Relaxed structures from a DFT study of interstitial Ta in B4C (Cm)

They can include metastable forms and reference structures, such as a clean host or a free molecule. Learned potentials proposed many of the starting structures, and made any amorphous part.

A periodic cell (B96C24Ta, net moment 1 μB), relaxed in DD-RSH-CAM:
121
Lattice="-4.8622 0 8.8409 -8.7521 -5.594 -0.0004 8.7521 -5.594 0.0004" pbc="T T T"
B -4.361 -8.382 0.003
B 4.385 -8.378 0.003
B -0.103 -5.578 0
B 0.93 -9.733 0.442
B 0.828 -7.004 0.541
B -3.508 -6.921 0.545
B 5.236 -6.935 0.532
B 0.855 -4.153 0.518
B 5.267 -4.218 0.533
B 0.869 -1.423 0.486
B -3.5 -4.212 0.564
B -0.536 -10.215 1.304
B -1.982 -9.254 1.346
B -6.349 -6.482 1.311
B -6.319 -4.688 1.266
B 2.381 -4.704 1.339
B -4.943 -7.49 1.43
B -2.007 -7.466 1.369
B 3.785 -7.462 1.435
B 2.34 -6.491 1.369
B -4.934 -3.678 1.428
B -2.025 -3.651 1.351
B 3.813 -3.705 1.434
B -2.016 -1.863 1.351
B -0.577 -0.859 1.387
B -0.604 -6.478 1.473
B -0.598 -4.639 1.472
B 1.058 -9.687 2.157
B 0.983 -1.406 2.205
B -3.417 -9.804 2.28
B -3.443 -6.961 2.287
B 0.905 -7.045 2.313
B 5.296 -6.945 2.282
B -3.454 -4.201 2.291
B 0.955 -4.162 2.285
B -6.891 -5.549 2.725
B -8.702 -5.377 2.713
B -2.547 -8.369 2.818
B 1.812 -5.604 2.814
B -2.606 -2.795 2.787
B -4.353 -8.395 2.901
B -4.386 -2.779 2.917
B 0.011 -5.622 2.966
C 0.989 -8.419 3.096
C -3.312 -5.581 3.114
C 5.469 -5.581 3.099
C 1.053 -2.746 3.098
B -0.389 -3.277 3.179
B -4.658 -5.578 3.585
B 4.147 -5.6 3.647
B -0.338 -8.9 3.702
C -1.607 -2.942 4.016
C -1.66 -8.312 4.133
C -6.009 -5.59 4.081
C 2.771 -5.601 4.088
C -9.314 -4.886 4.129
C -5.073 -8.393 4.389
B 1.899 -8.398 4.402
Ta -8.796 -6.887 4.403
B -11.072 -5.63 4.357
B -2.455 -5.603 4.445
C -0.708 -5.613 4.441
C -5.113 -2.798 4.4
B 1.951 -2.817 4.427
B -1.562 -7.008 4.949
B 2.784 -6.968 4.946
B -1.734 -9.641 4.956
B -5.877 -6.962 4.961
B 2.814 -4.254 4.952
B -5.952 -4.222 4.952
B -1.573 -4.216 4.964
B -1.933 -1.643 4.97
B -4.413 -9.33 5.749
B -4.37 -7.53 5.749
B -8.705 -4.729 5.696
B -3.018 -10.342 5.835
B -0.061 -6.495 5.788
B -0.063 -4.7 5.797
B -4.455 -3.714 5.779
B -4.489 -1.92 5.781
B 1.352 -7.482 5.858
B -2.988 -6.506 5.869
B -3.019 -4.691 5.877
B -7.38 -3.677 5.878
B 1.387 -3.727 5.887
B -3.099 -0.959 5.883
B -7.232 -7.528 5.999
B -8.363 -6.338 6.347
B -10.097 -7.05 6.634
B -5.724 -6.973 6.708
B -1.485 -7.018 6.709
B 2.856 -6.99 6.695
B -5.881 -4.251 6.708
B -10.22 -4.191 6.675
B -1.5 -4.175 6.718
B 2.915 -4.246 6.696
B -4.924 -8.414 7.201
B -0.623 -5.593 7.238
B -5.012 -2.818 7.222
B -11.179 -5.629 7.296
B -6.797 -2.805 7.342
B -6.705 -8.437 7.374
B -9.452 -5.579 7.4
B -2.428 -5.593 7.353
C -1.322 -8.407 7.51
C -5.83 -5.629 7.526
C 3.022 -5.616 7.494
C -1.334 -2.798 7.521
B -7.358 -5.757 7.635
B -2.698 -2.752 7.95
B -2.664 -8.373 7.966
B 1.678 -5.602 7.983
C -3.999 -8.349 8.487
C 0.344 -5.578 8.511
C -4.038 -2.795 8.496
C -8.466 -5.529 8.626
B -4.845 -11.176 8.783
C -7.488 -8.365 8.835
C -11.873 -5.598 8.767
C -3.183 -5.575 8.834
C -7.513 -2.783 8.831

A periodic cell (B96C24Ta, net moment 1 μB), relaxed in r2SCAN with forces of up to 0.20 eV/Å left:
121
Lattice="-4.8622 0 8.8409 -8.7521 -5.594 -0.0004 8.7521 -5.594 0.0004" pbc="T T T"
B -4.363 -8.383 0.004
B 4.385 -8.379 0.002
B -0.109 -5.58 0.004
B 0.928 -9.733 0.444
B 0.826 -7.004 0.545
B -3.511 -6.92 0.547
B 5.236 -6.935 0.532
B 0.855 -4.157 0.518
B 5.267 -4.218 0.533
B 0.871 -1.423 0.486
B -3.497 -4.213 0.563
B -0.538 -10.216 1.304
B -1.98 -9.254 1.348
B -6.345 -6.481 1.312
B -6.316 -4.686 1.268
B 2.384 -4.708 1.341
B -4.945 -7.492 1.428
B -2.007 -7.466 1.369
B 3.785 -7.463 1.433
B 2.341 -6.496 1.372
B -4.933 -3.68 1.427
B 3.811 -3.706 1.433
B -2.022 -3.649 1.351
B -2.014 -1.861 1.352
B -0.576 -0.859 1.389
B -0.607 -6.479 1.477
B -0.598 -4.638 1.477
B 1.058 -9.689 2.156
B -7.766 -6.997 2.204
B -3.446 -6.961 2.286
B 0.903 -7.046 2.314
B 5.294 -6.946 2.281
B -3.453 -4.199 2.289
B 0.953 -4.167 2.287
B 5.334 -4.209 2.28
B -6.889 -5.549 2.724
B -8.702 -5.381 2.713
B -2.549 -8.367 2.817
B 1.811 -5.608 2.815
B -2.606 -2.794 2.786
B -4.354 -8.396 2.895
B -4.385 -2.78 2.912
B 0.012 -5.626 2.965
C 0.989 -8.421 3.098
C -3.315 -5.581 3.114
C 5.466 -5.582 3.099
C 1.061 -2.749 3.091
B -0.385 -3.283 3.17
B -4.657 -5.578 3.586
B 4.144 -5.599 3.638
B -0.342 -8.895 3.704
C -1.603 -2.943 4.013
C -1.665 -8.31 4.133
C -6.005 -5.59 4.081
C 2.773 -5.6 4.088
C -9.311 -4.876 4.13
C -5.068 -8.392 4.386
B 1.898 -8.397 4.404
Ta -8.801 -6.885 4.405
B -11.079 -5.63 4.363
B -2.456 -5.603 4.446
C -0.703 -5.614 4.441
C -5.11 -2.797 4.396
B 1.952 -2.818 4.428
B -1.561 -7.008 4.949
B 2.785 -6.967 4.947
B -1.737 -9.64 4.959
B -5.876 -6.963 4.96
B 2.817 -4.254 4.953
B -5.95 -4.221 4.953
B -1.574 -4.215 4.964
B -1.942 -1.644 4.97
B -8.702 -4.73 5.701
B -3.019 -10.339 5.838
B -4.411 -9.329 5.753
B -4.368 -7.529 5.75
B -0.058 -6.496 5.791
B -0.061 -4.699 5.798
B -4.452 -3.714 5.781
B -4.486 -1.918 5.783
B 1.352 -7.481 5.858
B -2.989 -6.505 5.869
B -3.02 -4.691 5.875
B -7.38 -3.675 5.879
B 1.387 -3.726 5.886
B -3.101 -0.954 5.884
B -7.234 -7.528 5.997
B -8.359 -6.334 6.348
B -10.101 -7.048 6.63
B -5.725 -6.973 6.709
B -1.486 -7.016 6.709
B 2.855 -6.99 6.696
B -10.218 -4.191 6.675
B -5.88 -4.248 6.709
B -1.502 -4.176 6.717
B 2.915 -4.244 6.697
B -4.925 -8.413 7.202
B -0.624 -5.592 7.238
B -5.01 -2.817 7.222
B -11.177 -5.628 7.292
B -2.429 -5.592 7.349
B -6.796 -2.805 7.338
B -6.705 -8.438 7.37
B -9.452 -5.579 7.396
C -1.327 -8.406 7.511
C -5.833 -5.627 7.527
C 3.018 -5.615 7.496
C -1.337 -2.797 7.52
B -7.362 -5.76 7.634
B -2.665 -8.374 7.969
B 1.677 -5.602 7.985
B -2.696 -2.758 7.957
C -3.997 -8.349 8.488
C 0.345 -5.577 8.511
C -4.034 -2.796 8.498
C -8.468 -5.531 8.627
C -7.486 -8.364 8.832
C -11.871 -5.597 8.764
C -3.182 -5.578 8.832
B 3.905 -5.582 8.785
C -7.509 -2.782 8.827

A periodic cell (B96C24Ta, charge -2, net moment 1 μB), relaxed in r2SCAN with forces of up to 0.29 eV/Å left:
121
Lattice="-4.8622 0 8.8409 -8.7521 -5.594 -0.0004 8.7521 -5.594 0.0004" pbc="T T T"
B -4.351 -8.376 0.011
B -8.746 -5.6 0.009
B 0.88 -9.763 0.533
B 0.917 -7.054 0.477
B -3.48 -6.945 0.535
B 5.256 -6.934 0.475
B -3.53 -4.212 0.487
B 5.261 -4.226 0.509
B 0.936 -4.149 0.493
B 0.891 -1.439 0.534
B 2.469 -6.509 1.246
B -0.547 -4.585 1.168
B -1.992 -3.645 1.216
B -1.975 -9.297 1.342
B -6.373 -4.698 1.347
B 2.416 -4.68 1.318
B -1.99 -1.868 1.323
B -0.557 -10.289 1.436
B -4.936 -7.482 1.434
B -1.949 -7.494 1.361
B 3.837 -7.474 1.373
B -6.358 -6.497 1.354
B -0.481 -6.476 1.424
B -4.966 -3.679 1.4
B 3.825 -3.693 1.422
B -0.554 -0.909 1.436
B 1.178 -7.147 2.177
B 5.312 -6.951 2.237
B -3.468 -4.182 2.226
B -3.435 -6.989 2.273
B -7.81 -4.192 2.296
B 0.947 -4.2 2.314
B 5.332 -4.214 2.259
B 0.963 -1.438 2.288
B 2.025 -5.644 2.703
B -2.53 -8.408 2.804
B -6.911 -5.602 2.798
B -2.577 -2.751 2.772
B -4.345 -8.394 2.904
B -8.724 -5.608 2.906
B -4.373 -2.781 2.879
B 0.429 -5.937 3.003
C -3.393 -5.571 3.011
C 1.039 -8.444 3.082
C 5.468 -5.594 3.075
C 1.095 -2.783 3.099
Ta -1.309 -4.898 3.212
B 4.155 -5.595 3.609
B -0.243 -3.128 3.647
B -0.266 -7.978 3.741
B -4.588 -5.559 3.789
C -1.663 -8.458 4.113
C -5.995 -5.597 4.115
C 2.825 -5.612 4.104
C -1.677 -2.774 4.089
C -0.241 -6.508 4.253
C -5.077 -8.399 4.407
B 1.908 -8.404 4.413
C -9.455 -5.603 4.396
C -5.102 -2.8 4.405
B 1.944 -2.793 4.407
B -2.443 -0.022 4.428
B -2.851 -5.552 4.592
B -1.6 -9.773 4.931
B -1.693 -7.025 4.866
B 2.787 -4.238 4.943
B -1.567 -1.444 4.935
B -5.948 -6.962 4.962
B 2.806 -6.979 4.958
B -5.977 -4.235 4.971
B -1.831 -4.048 5.103
B -0.176 -4.578 5.703
B -4.456 -9.317 5.773
B -4.455 -7.534 5.802
B -8.813 -6.496 5.758
B 0.017 -6.481 5.802
B -8.831 -4.696 5.759
B -4.504 -3.688 5.842
B 1.316 -3.68 5.846
B -4.443 -1.914 5.783
B -3.024 -10.303 5.857
B -7.388 -7.477 5.852
B 1.386 -7.489 5.934
B -3.072 -6.532 5.925
B -7.413 -3.697 5.871
B -3.01 -0.925 5.868
B -3.152 -4.651 6.018
B -1.507 -9.771 6.683
B -5.881 -6.99 6.697
B -1.51 -7.009 6.66
B 2.889 -6.974 6.711
B -5.909 -4.223 6.723
B 2.847 -4.238 6.69
B -1.555 -4.126 6.742
B -1.488 -1.418 6.696
B -0.635 -5.566 7.144
B -5.021 -8.421 7.219
B -9.373 -5.592 7.204
B -5.015 -2.794 7.246
B -6.801 -8.4 7.325
B -11.166 -5.599 7.329
B -2.429 -5.591 7.334
B -6.784 -2.803 7.341
C -1.36 -8.388 7.496
C -5.722 -5.623 7.514
C 3.021 -5.604 7.532
C -1.336 -2.753 7.561
B -2.705 -8.388 7.945
B 1.655 -5.594 7.928
B -7.06 -5.59 8.002
B -2.683 -2.788 7.979
C -4.036 -8.423 8.475
C -8.408 -5.585 8.491
C 0.324 -5.567 8.453
C -4.018 -2.779 8.485
C -7.493 -8.387 8.819
B -0.496 -8.375 8.802
C -11.875 -5.597 8.821
B -4.798 -5.612 8.792
C -3.08 -5.608 8.791
C -7.53 -2.764 8.782
